Relaxed crystal structures

NaCuO2 (Pnma), relaxed in r2SCAN+U:
{"group": "Pnma", "cell": {"a": 11.09, "b": 2.738, "c": 5.915}, "sites": [["Na", "4c", 0.1249, 0.25, 0.8695], ["Cu", "4c", 0.1209, 0.75, 0.368], ["O", "4c", 0.0363, 0.25, 0.2359], ["O", "4c", 0.2087, 0.25, 0.4948]]}

NaCuO2 (Pnma), relaxed in r2SCAN+U:
{"group": "Pnma", "cell": {"a": 21.964, "b": 2.738, "c": 5.99}, "sites": [["Na", "4c", 0.0617, 0.25, 0.8651], ["Na", "4c", 0.1865, 0.75, 0.6003], ["Cu", "4c", 0.0626, 0.75, 0.3657], ["Cu", "4c", 0.1854, 0.25, 0.0982], ["O", "4c", 0.0208, 0.25, 0.2316], ["O", "4c", 0.1043, 0.25, 0.5007], ["O", "4c", 0.1434, 0.75, 0.9652], ["O", "4c", 0.2291, 0.75, 0.2268]]}
